Relaxed structures from a DFT study of interstitial H in a stack of amorphous Al2O3 between Ru(0001) electrodes

They can include metastable forms and reference structures, such as a clean host or a free molecule. Learned potentials proposed many of the starting structures, and made any amorphous part.

A periodic cell (Al56HO84Ru75), relaxed in HSE06:
216
Lattice="9.7515 0 0 0.3751 9.7442 0 0.039 -0.5959 27.3026" pbc="T T T"
Ru 6.682 3.584 0.003
Ru 4.759 5.483 0.031
Ru 7.491 6.224 0.042
Ru 2.946 7.509 0.049
Ru 8.204 8.843 0.033
Ru 3.325 0.375 0.081
Ru 5.949 0.977 0.114
Ru 8.544 1.653 0.069
Ru 1.452 2.304 0.099
Ru 3.988 2.9 0.078
Ru 9.329 4.205 0.052
Ru 2.135 4.96 0.101
Ru 0.321 6.768 0.081
Ru 5.495 8.186 0.081
Ru 7.437 0.559 2.103
Ru 0.291 1.201 2.084
Ru 5.542 2.539 2.112
Ru 8.165 3.161 2.072
Ru 3.67 4.449 2.126
Ru 6.308 5.116 2.055
Ru 8.93 5.753 2.111
Ru 1.799 6.427 2.096
Ru 4.417 7.042 2.086
Ru 7.054 7.713 2.075
Ru 9.68 8.35 2.085
Ru 2.538 9.02 2.076
Ru 5.17 9.652 2.095
Ru 2.927 1.874 2.151
Ru 1.014 3.802 2.158
Ru 3.274 0.344 4.212
Ru 5.933 1.018 4.219
Ru 8.559 1.649 4.215
Ru 4.057 2.94 4.224
Ru 6.672 3.599 4.213
Ru 9.279 4.246 4.238
Ru 2.164 4.893 4.226
Ru 4.815 5.554 4.209
Ru 7.418 6.197 4.23
Ru 0.276 6.841 4.216
Ru 2.93 7.514 4.198
Ru 5.55 8.131 4.209
Ru 8.18 8.796 4.214
Ru 1.045 9.448 4.233
Ru 1.427 2.283 4.253
Ru 4.781 -0.09 6.289
Ru 7.411 0.58 6.34
Ru 5.564 2.505 6.333
Ru 3.67 4.465 6.324
Ru 6.301 5.104 6.339
Ru 1.775 6.416 6.305
Ru 4.417 7.038 6.337
Ru 9.675 8.346 6.348
Ru 0.274 1.216 6.373
Ru 2.91 1.849 6.383
Ru 8.169 3.159 6.382
Ru 1.027 3.803 6.367
Ru 8.918 5.758 6.352
Ru 7.037 7.691 6.354
Ru 2.533 9.02 6.357
Ru 4.037 2.978 8.334
Ru 2.886 7.442 8.343
Ru 8.22 8.767 8.347
Ru 3.332 0.308 8.376
Ru 5.844 0.931 8.351
Ru 8.539 1.569 8.418
Ru 1.422 2.278 8.432
Ru 6.614 3.598 8.39
Ru 9.315 4.307 8.418
Ru 2.205 4.908 8.361
Ru 4.784 5.566 8.351
Ru 7.445 6.181 8.433
Ru 10.026 6.847 8.382
Ru 5.498 8.163 8.37
Ru 1.038 9.422 8.365
O 4.778 -0.145 9.867
O 6.203 3.482 10.402
O 8.554 1.174 10.481
Al 2.556 4.074 10.647
Al 7.803 7.328 10.785
O 1.451 2.513 10.924
Al 9.426 2.56 11.053
O 8.966 4.293 11.099
Al 7.188 4.687 11.177
O 7.241 8.863 11.418
Al 5.149 -0.1 11.633
O 6.558 6.271 11.659
O 3.889 3.595 11.816
Al 7.79 0.573 11.997
Al 5.531 2.909 11.955
O 1.847 5.05 12.009
O 3.64 0.801 12.174
O 6.15 1.295 12.221
Al 9.9 5.305 12.249
O 9.101 6.882 12.163
Al 2.193 1.712 12.306
O 8.988 2.072 12.749
O 6.838 3.827 12.792
O 4.919 8.457 12.877
Al 5.666 6.867 13.073
O 1.452 0.358 13.218
Al 3.126 4.495 13.299
O 4.179 6.007 13.448
O 8.914 9.402 13.397
O 2.154 2.847 13.637
Al 3.525 9.418 13.575
Al 8.758 7.7 13.739
O 9.391 4.647 13.849
Al 8.088 3.322 14.032
Al 9.679 0.838 14.118
O 7.065 7.301 14.233
O 4.383 3.542 14.498
O 2.267 5.226 14.79
O 3.696 0.716 15.032
Al 3.159 2.386 14.989
O 10.009 7.148 14.955
O 3.04 8.253 14.981
O 8.535 1.889 15.105
Al 0.579 5.352 15.198
Al 3.501 6.479 15.165
O 7.122 4.203 15.402
Al 5.384 4.373 15.653
O 5.185 6.15 15.746
O 0.543 0.195 15.757
Al 6.65 7.579 15.957
Al 1.292 8.158 16.108
Al 3.839 9.301 16.342
O 7.997 8.828 16.433
Al 7.914 0.888 16.504
O 2.215 2.481 16.472
O 9.621 4.762 16.67
Al 7.907 4.816 16.836
O 2.592 6.804 16.798
O 6.414 1.596 16.851
O 5.291 8.48 16.863
O 4.654 3.763 17.175
O 7.478 6.521 17.208
Al 1.084 1.285 17.256
O 2.181 -0.21 17.607
O 0.482 8.04 17.712
O 9.132 1.409 17.894
Al 3.131 3.073 17.897
Al 8.527 7.775 18.045
Al 5.773 2.517 18.116
H 9.77 4.182 18.116
O 7.055 4.032 18.163
Al 3.099 6.176 18.351
Al 5.62 7.926 18.514
O 4.188 1.721 18.559
O 4.88 6.31 18.603
O 2.545 4.572 18.782
O 1.779 2.174 18.911
O 7.219 8.549 18.982
Al 1.591 8.643 18.982
O 9.586 3.917 19.078
Al 5.909 4.998 19.131
Al 8.673 2.208 19.494
O 6.902 1.561 19.599
O 2.662 7.368 19.573
O 9.044 6.791 19.752
O 4.971 8.84 19.832
O 5.192 3.622 19.868
Al 1.488 3.708 19.995
Al 3.307 1.476 20.075
Al 6.182 -0.038 20.236
O 0.404 9.083 20.184
Al 8.679 5.134 20.333
O 6.851 5.73 20.39
O 2.359 0.072 20.589
O 7.92 3.491 20.801
Al 6.187 2.669 20.889
Al 3.623 8.178 20.885
O 9.545 1.747 21.078
O 2.691 2.895 21.09
Al 8.973 8.038 21.094
O 4.946 1.155 21.192
O 0.56 4.75 21.261
O 7.325 -0.464 21.538
Al 0.809 0.302 21.592
O 4.935 7.307 21.912
Al 6.369 6.275 21.979
Al 8.469 2.573 22.346
O 8.046 6.789 22.37
O 2.608 7.957 22.366
O 6.593 2.512 22.582
O 9.929 8.78 22.616
Al 2.669 2.734 22.825
Al 4.986 0.911 23.005
O 1.687 1.277 23.037
Al 0.629 4.793 23.026
O 6.003 5.092 23.216
Al 7.976 -0.175 23.327
O 4.255 2.448 23.501
O 9.067 3.779 23.524
Al 4.139 7.714 23.495
O 2.164 4.2 23.636
O 3.771 -0.228 23.697
O 8.669 1.391 23.713
Al 1.489 7.737 23.726
O 0.432 6.325 23.843
O 6.282 0.197 23.861
Al 5.69 3.457 23.91
Al 8.501 6.724 24.108
Al 2.289 0.418 24.49
O 2.989 6.738 24.471
O 5.622 7.446 24.515
O 8.273 8.347 24.702
Al 8.549 2.7 25.009
Al 5.949 5.788 24.995
O 1.545 8.942 25.003
Al 2.9 5.076 25.103
O 6.81 3.024 25.185
O 4.647 4.575 25.151
O 7.676 5.719 25.23
Al 6.558 8.829 25.227
O 2.84 1.315 25.878
Ru 1.102 8.835 27.288

A periodic cell (Al56HO84Ru75), relaxed in HSE06:
216
Lattice="9.7515 0 0 0.3751 9.7442 0 0.039 -0.5959 27.3026" pbc="T T T"
Ru 6.741 3.594 0.008
Ru 9.408 4.224 0.048
Ru 4.824 5.52 0.03
Ru 7.544 6.253 0.022
Ru 3.012 7.529 0.05
Ru 8.258 8.852 0.017
Ru 3.377 0.403 0.074
Ru 6.034 1.016 0.098
Ru 8.615 1.685 0.064
Ru 1.526 2.318 0.092
Ru 4.062 2.915 0.074
Ru 2.195 4.984 0.088
Ru 0.399 6.801 0.071
Ru 5.611 8.168 0.072
Ru 6.376 5.142 2.046
Ru 7.505 0.582 2.092
Ru 0.363 1.221 2.086
Ru 2.997 1.894 2.142
Ru 5.613 2.556 2.1
Ru 8.243 3.182 2.065
Ru 3.739 4.468 2.114
Ru 9.006 5.778 2.088
Ru 1.868 6.444 2.086
Ru 4.492 7.066 2.089
Ru 7.126 7.737 2.071
Ru 9.75 8.374 2.072
Ru 2.612 9.042 2.071
Ru 5.244 9.677 2.091
Ru 1.092 3.822 2.151
Ru 3.356 0.371 4.206
Ru 6.002 1.032 4.207
Ru 8.626 1.672 4.204
Ru 1.505 2.304 4.246
Ru 4.121 2.977 4.221
Ru 6.75 3.623 4.19
Ru 9.35 4.279 4.22
Ru 2.255 4.914 4.219
Ru 4.879 5.577 4.2
Ru 7.497 6.222 4.21
Ru 0.342 6.865 4.206
Ru 3.004 7.541 4.187
Ru 5.617 8.165 4.201
Ru 8.257 8.821 4.202
Ru 1.124 9.467 4.22
Ru 4.851 -0.059 6.286
Ru 7.482 0.604 6.329
Ru 5.643 2.528 6.316
Ru 8.256 3.183 6.348
Ru 3.741 4.494 6.332
Ru 6.374 5.126 6.307
Ru 8.997 5.782 6.323
Ru 1.85 6.44 6.299
Ru 4.489 7.073 6.349
Ru 9.749 8.371 6.334
Ru 2.61 9.042 6.349
Ru 0.349 1.238 6.355
Ru 2.985 1.884 6.39
Ru 1.099 3.834 6.364
Ru 7.104 7.719 6.358
Ru 5.906 0.963 8.348
Ru 6.692 3.634 8.331
Ru 4.891 5.579 8.348
Ru 2.943 7.487 8.339
Ru 8.274 8.795 8.334
Ru 3.385 0.334 8.374
Ru 8.627 1.606 8.411
Ru 1.464 2.317 8.408
Ru 4.168 3.012 8.359
Ru 9.398 4.311 8.4
Ru 2.247 4.931 8.36
Ru 7.503 6.237 8.378
Ru 0.363 6.861 8.371
Ru 5.578 8.208 8.38
Ru 1.129 9.441 8.35
O 4.761 -0.058 9.911
O 6.012 3.557 10.176
O 8.582 1.114 10.48
Al 2.573 4.054 10.624
Al 7.685 7.233 10.738
Al 9.443 2.504 11.062
O 1.475 2.551 11.055
O 8.803 4.193 11.063
Al 6.968 4.474 11.275
O 7.178 8.786 11.412
Al 5.165 -0.046 11.647
O 6.474 6.162 11.642
Al 7.787 0.488 11.943
O 3.854 3.658 11.902
O 1.761 5.094 11.94
Al 9.782 5.249 12.105
O 8.99 6.813 12.109
O 6.231 1.246 12.313
O 3.848 1.11 12.474
Al 2.279 1.898 12.476
Al 5.221 2.681 12.74
O 9.023 2.019 12.78
O 6.776 3.676 12.848
O 4.816 8.501 12.801
Al 5.61 6.903 13.002
O 1.538 0.453 13.214
Al 3.004 4.644 13.211
O 8.944 9.291 13.283
O 4.201 5.99 13.491
Al 3.185 -0.226 13.688
O 9.357 4.562 13.724
Al 8.651 7.625 13.673
O 2.274 3.007 13.833
Al 9.646 0.733 14.019
Al 8.074 3.225 14.06
O 6.966 7.272 14.219
O 4.789 3.202 14.431
O 2.247 5.327 14.731
O 9.881 7.054 14.913
Al 0.54 5.321 14.981
O 3.133 8.223 14.979
O 8.452 1.689 15.109
O 3.57 0.791 15.215
Al 3.572 6.441 15.204
Al 3.266 2.568 15.261
O 7.3 4.067 15.525
O 0.48 -0.078 15.561
O 5.214 5.988 15.833
Al 5.505 4.16 15.86
Al 6.605 7.355 16.003
Al 1.193 7.973 16.082
Al 3.771 9.253 16.386
Al 7.663 0.778 16.503
O 1.752 2.431 16.482
O 9.735 4.624 16.503
O 7.85 8.725 16.467
O 3.907 3.589 16.648
H 0.5 3.823 16.702
O 2.519 6.797 16.774
Al 0.817 1.017 16.894
O 6.203 1.555 16.948
O 5.218 8.394 16.876
Al 7.958 4.571 17.145
O 7.58 6.361 17.257
O 2.056 -0.158 17.594
O 6.203 4.102 17.73
O 0.408 8.017 17.703
O 9.033 1.233 17.776
Al 2.696 3.062 17.886
Al 8.468 7.695 18.127
Al 5.628 2.394 18.326
Al 2.986 6.252 18.359
O 3.867 1.895 18.644
O 4.734 6.397 18.641
Al 5.54 7.985 18.554
O 8.619 3.992 18.783
O 2.551 4.637 18.855
O 1.185 2.594 19.035
O 7.15 8.533 19.036
Al 1.477 8.727 18.975
Al 5.683 5.039 19.151
Al 9.13 2.269 19.293
O 6.766 1.616 19.633
O 2.545 7.449 19.554
O 8.995 6.799 19.776
O 4.863 9.014 19.771
O 5.17 3.607 19.958
Al 1.663 3.852 20.193
O 10.047 9.128 20.185
Al 6.172 -0.003 20.3
Al 3.458 1.414 20.292
Al 8.501 5.131 20.27
O 6.727 5.793 20.289
O 2.243 0.16 20.531
Al 3.542 8.244 20.833
Al 6.296 2.784 20.97
O 9.445 1.786 21.086
O 7.83 3.707 21.148
Al 8.911 8.038 21.131
O 2.766 2.875 21.161
O 0.533 4.754 21.188
O 4.918 1.096 21.302
Al 0.73 0.344 21.608
O 7.636 9.27 21.614
O 4.845 7.292 21.749
Al 6.3 6.271 21.961
O 8.01 6.746 22.317
O 2.571 8.054 22.328
Al 8.452 2.58 22.413
O 9.894 8.789 22.622
O 6.543 2.371 22.66
Al 2.689 2.715 22.913
O 1.687 1.271 23.05
Al 0.616 4.786 22.992
Al 5.09 0.955 23.107
O 5.943 5.031 23.133
Al 7.968 -0.18 23.414
Al 4.14 7.733 23.379
O 4.255 2.444 23.605
O 9.125 3.751 23.589
O 2.173 4.233 23.596
O 3.815 -0.229 23.685
O 8.697 1.377 23.75
Al 1.48 7.748 23.702
O 0.423 6.33 23.773
O 6.314 0.203 24.037
Al 5.692 3.479 23.959
Al 8.474 6.672 24.06
O 5.724 7.406 24.178
O 3.015 6.746 24.368
Al 2.331 0.389 24.487
O 8.289 8.277 24.716
Al 5.913 5.871 25.013
O 1.566 8.931 24.995
Al 8.581 2.678 25.055
Al 2.915 5.116 25.076
O 6.836 3.012 25.203
O 4.665 4.606 25.155
O 7.644 5.672 25.182
Al 6.525 8.665 25.23
O 2.89 1.306 25.864
Ru 1.182 8.848 27.279

A periodic cell (Al56O84Ru75), relaxed in HSE06:
215
Lattice="9.7515 0 0 0.3751 9.7442 0 0.039 -0.5959 27.3026" pbc="T T T"
Ru 9.452 4.177 0.034
Ru 4.843 5.434 0.038
Ru 7.604 6.196 0.001
Ru 0.441 6.761 0.037
Ru 5.664 8.169 0.046
Ru 3.416 0.357 0.059
Ru 6.088 0.983 0.078
Ru 8.658 1.653 0.05
Ru 1.561 2.288 0.078
Ru 4.101 2.884 0.054
Ru 2.239 4.935 0.061
Ru 8.283 3.145 2.048
Ru 6.425 5.099 2.031
Ru 7.182 7.699 2.042
Ru 9.79 8.339 2.034
Ru 2.66 8.996 2.04
Ru 7.543 0.538 2.07
Ru 0.411 1.179 2.058
Ru 3.039 1.85 2.123
Ru 5.663 2.519 2.076
Ru 1.141 3.787 2.136
Ru 3.774 4.424 2.099
Ru 9.059 5.742 2.065
Ru 1.913 6.408 2.054
Ru 4.53 7.031 2.058
Ru 5.288 9.658 2.093
Ru 3.397 0.341 4.194
Ru 6.055 0.991 4.192
Ru 8.673 1.631 4.178
Ru 1.548 2.261 4.225
Ru 4.164 2.937 4.202
Ru 6.797 3.581 4.175
Ru 9.397 4.249 4.196
Ru 2.304 4.88 4.204
Ru 4.923 5.547 4.182
Ru 7.55 6.19 4.184
Ru 0.395 6.829 4.184
Ru 3.062 7.492 4.16
Ru 5.666 8.121 4.173
Ru 8.302 8.781 4.176
Ru 1.173 9.427 4.2
Ru 4.902 -0.103 6.268
Ru 7.533 0.566 6.316
Ru 0.397 1.196 6.338
Ru 5.691 2.476 6.296
Ru 8.321 3.135 6.318
Ru 1.154 3.798 6.348
Ru 3.791 4.469 6.316
Ru 6.424 5.096 6.273
Ru 9.039 5.741 6.308
Ru 1.903 6.402 6.283
Ru 4.539 7.032 6.342
Ru 7.15 7.676 6.336
Ru 9.8 8.342 6.318
Ru 2.656 8.996 6.324
Ru 3.023 1.845 6.376
Ru 5.96 0.912 8.33
Ru 4.218 2.992 8.325
Ru 6.746 3.603 8.278
Ru 2.277 4.881 8.341
Ru 2.971 7.464 8.325
Ru 8.298 8.753 8.318
Ru 1.203 9.393 8.333
Ru 3.419 0.289 8.352
Ru 8.651 1.582 8.387
Ru 1.508 2.279 8.401
Ru 9.457 4.27 8.378
Ru 5.007 5.457 8.376
Ru 7.557 6.238 8.353
Ru 0.429 6.819 8.353
Ru 5.643 8.179 8.358
O 4.776 -0.089 9.866
O 5.85 4.032 9.997
O 8.546 1.197 10.434
Al 2.543 4.043 10.655
Al 7.701 7.267 10.812
O 1.447 2.534 11.022
O 8.759 4.233 11.05
Al 9.412 2.546 11.108
Al 6.908 4.54 11.3
O 7.192 8.855 11.336
Al 5.14 -0.041 11.634
O 6.464 6.227 11.665
Al 7.776 0.548 11.948
O 3.84 3.668 11.878
O 1.712 5.079 11.91
O 8.968 6.832 12.129
O 6.187 1.289 12.228
Al 9.745 5.255 12.178
O 3.803 1.092 12.424
Al 2.231 1.867 12.479
O 8.978 1.999 12.755
Al 5.161 2.672 12.774
O 6.729 3.669 12.799
O 4.805 8.501 12.773
Al 5.566 6.904 13.063
O 1.489 0.438 13.211
Al 2.949 4.648 13.228
O 8.887 9.301 13.271
O 4.153 5.977 13.476
Al 3.153 -0.25 13.695
Al 8.616 7.641 13.727
O 2.267 3 13.802
O 9.324 4.546 13.75
Al 9.592 0.723 14.055
Al 8.009 3.264 14.116
O 6.922 7.296 14.251
O 4.774 3.172 14.436
O 2.161 5.352 14.695
O 9.845 7.077 14.899
O 3.104 8.215 14.96
O 8.344 1.686 15.067
Al 0.461 5.292 15.115
O 3.577 0.764 15.173
Al 3.481 6.437 15.228
Al 3.24 2.547 15.269
O 7.229 4.127 15.499
O 0.419 -0.067 15.582
O 5.141 6.019 15.819
Al 5.453 4.175 15.896
Al 6.492 7.373 16.052
Al 1.08 7.972 16.128
O 1.826 2.312 16.445
Al 3.686 9.262 16.387
Al 7.59 0.82 16.524
O 7.754 8.755 16.527
O 3.818 3.681 16.588
O 9.628 4.794 16.599
O 2.444 6.819 16.795
Al 0.77 1.049 16.937
O 5.15 8.427 16.87
O 6.159 1.618 17.007
Al 7.989 4.643 17.13
O 7.382 6.425 17.389
O 1.957 -0.196 17.613
O 8.959 1.231 17.732
O 6.159 4.148 17.681
O 10.022 8.023 17.723
Al 2.657 3.068 17.844
Al 8.32 7.774 18.151
Al 2.9 6.229 18.385
Al 5.714 2.47 18.452
O 3.897 1.965 18.64
Al 5.4 8.116 18.582
O 4.654 6.473 18.694
O 8.506 4.031 18.854
O 2.543 4.592 18.869
O 1.088 2.536 18.99
Al 1.356 8.688 18.971
Al 5.7 5.136 19.061
O 7.002 8.63 19.162
Al 8.925 2.256 19.269
O 7.056 1.717 19.586
O 2.35 7.376 19.599
O 4.43 9.107 19.556
O 8.924 6.871 19.823
O 5.3 3.648 19.929
Al 3.526 1.141 20.163
Al 1.667 3.724 20.166
Al 8.557 5.182 20.247
O 9.972 9.179 20.21
Al 6.456 0.253 20.368
O 6.686 5.762 20.356
O 2.154 0.131 20.687
Al 3.404 8.218 20.799
O 9.416 1.84 21.124
O 2.81 2.741 21.103
O 4.967 0.857 21.25
O 0.652 4.766 21.179
Al 8.927 8.053 21.183
Al 6.268 3.716 21.352
O 7.993 3.946 21.369
Al 0.664 0.42 21.622
O 7.365 -0.411 21.707
O 4.828 7.424 21.674
Al 6.245 6.413 21.989
Al 8.431 2.581 22.418
O 7.972 6.8 22.376
O 2.554 7.889 22.378
O 6.537 2.426 22.604
O 5.719 4.821 22.663
O 9.933 8.785 22.691
Al 2.725 2.688 22.836
Al 5.135 0.956 23.015
Al 0.651 4.772 22.96
O 1.673 1.295 23.117
Al 4.106 7.713 23.333
Al 7.993 -0.189 23.461
O 4.27 2.409 23.608
O 9.195 3.726 23.645
O 2.232 4.227 23.563
O 3.842 -0.272 23.724
Al 1.448 7.745 23.742
O 8.683 1.376 23.791
O 0.413 6.298 23.828
O 6.314 0.207 24.038
Al 5.678 3.511 23.968
O 5.759 7.268 24.003
Al 8.447 6.63 24.085
Al 2.362 0.387 24.477
O 3.051 6.777 24.512
O 8.255 8.242 24.785
Al 8.595 2.696 25.031
Al 2.96 5.079 25.017
O 1.582 8.939 25.045
O 4.758 4.695 25.075
O 7.533 5.608 25.136
Al 6.439 8.632 25.139
O 6.838 2.986 25.202
Al 5.847 6.089 25.334
O 2.946 1.252 25.897
Ru 6.813 2.969 27.288
Ru 3.092 6.9 27.291
Ru 8.325 8.217 27.264
Ru 1.236 8.82 27.255
